Relaxed crystal structures

SrWO4 (I-42m), relaxed in HSE06:
{"group": "I-42m", "cell": {"a": 5.418, "c": 6.756}, "sites": [["W", "2a", 0, 0, 0], ["Sr", "2b", 0, 0, 0.5], ["O", "8i", 0.1871, 0.1871, 0.1542]]}

Li2Sr2W3O12 (R32), relaxed in HSE06:
{"group": "R32", "cell": {"a": 9.968, "c": 12.895}, "sites": [["Li", "3a", 0, 0, 0], ["Li", "3b", 0, 0, 0.5], ["Sr", "6c", 0, 0, 0.2401], ["W", "9d", 0.2839, 0, 0], ["O", "18f", 0.192, 0.041, 0.1024], ["O", "18f", 0.4668, 0.1626, 0.9684]]}

Na2Sr2W3O12 (R32), relaxed in HSE06:
{"group": "R32", "cell": {"a": 10.244, "c": 13.241}, "sites": [["Na", "3a", 0, 0, 0], ["Na", "3b", 0, 0, 0.5], ["Sr", "6c", 0, 0, 0.2335], ["W", "9d", 0.2916, 0, 0], ["O", "18f", 0.1939, 0.0205, 0.1036], ["O", "18f", 0.4714, 0.1624, 0.9811]]}

Li2Sr2W3O12 (P1), relaxed in HSE06:
{"group": "P1", "cell": {"a": 5.305, "b": 5.492, "c": 9.79, "alpha": 91.86, "beta": 86.5, "gamma": 90.77}, "sites": [["W", "1a", 0, 0, 0], ["W", "1a", 0.0212, 0.4435, 0.3099], ["W", "1a", 0.5469, -0.0127, 0.7026], ["Sr", "1a", 0.512, 0.5078, 0.0107], ["Sr", "1a", 0.0367, 0.4882, 0.6971], ["Li", "1a", 0.063, -0.0571, 0.4813], ["Li", "1a", 0.4797, 0.071, 0.2323], ["O", "1a", 0.2341, 0.1506, 0.095], ["O", "1a", 0.7502, 0.8738, 0.1038], ["O", "1a", 0.868, 0.2244, 0.8984], ["O", "1a", 0.1565, 0.7615, 0.9024], ["O", "1a", 0.2199, 0.6383, 0.2106], ["O", "1a", 0.7509, 0.3431, 0.2223], ["O", "1a", 0.9195, 0.6183, 0.4585], ["O", "1a", 0.1957, 0.1999, 0.3728], ["O", "1a", 0.388, 0.2371, 0.7892], ["O", "1a", 0.6742, 0.7538, 0.8002], ["O", "1a", 0.7982, 0.1101, 0.5982], ["O", "1a", 0.3256, 0.8428, 0.5989]]}

Sr2CaWO6 (P21/c), relaxed in HSE06:
{"group": "P2_1/n", "cell": {"a": 5.753, "b": 5.876, "c": 8.187, "beta": 90.19}, "sites": [["Sr", "4e", 0.9899, 0.0428, 0.2484], ["Ca", "2c", 0, 0.5, 0], ["W", "2b", 0.5, 0, 0], ["O", "4e", 0.0837, 0.4713, 0.2744], ["O", "4e", 0.6829, 0.2658, 0.049], ["O", "4e", 0.2331, 0.1872, 0.9599]]}

Na2Sr2W3O12 (P1), relaxed in HSE06:
{"group": "P1", "cell": {"a": 5.303, "b": 5.682, "c": 10.238, "alpha": 91.49, "beta": 90.65, "gamma": 93.06}, "sites": [["W", "1a", 0, 0, 0], ["W", "1a", 0.0491, 0.4587, 0.3262], ["W", "1a", 0.5582, 1.0226, 0.7566], ["Sr", "1a", 0.5192, 0.5136, 0.0359], ["Sr", "1a", 0.0315, 0.5145, 0.7327], ["Na", "1a", 0.0525, 0.968, 0.5146], ["Na", "1a", 0.4931, 0.0238, 0.2544], ["O", "1a", 0.2259, 0.1697, 0.0937], ["O", "1a", 0.7882, 0.8727, 0.112], ["O", "1a", 0.8402, 0.225, 0.9086], ["O", "1a", 0.1879, 0.7775, 0.9274], ["O", "1a", 0.2606, 0.6506, 0.2405], ["O", "1a", 0.7756, 0.3713, 0.2313], ["O", "1a", 0.9551, 0.5948, 0.4754], ["O", "1a", 0.2067, 0.2097, 0.3756], ["O", "1a", 0.369, 0.2545, 0.8181], ["O", "1a", 0.713, 0.7919, 0.8452], ["O", "1a", 0.7741, 0.1452, 0.6439], ["O", "1a", 0.3428, 0.8495, 0.6577]]}
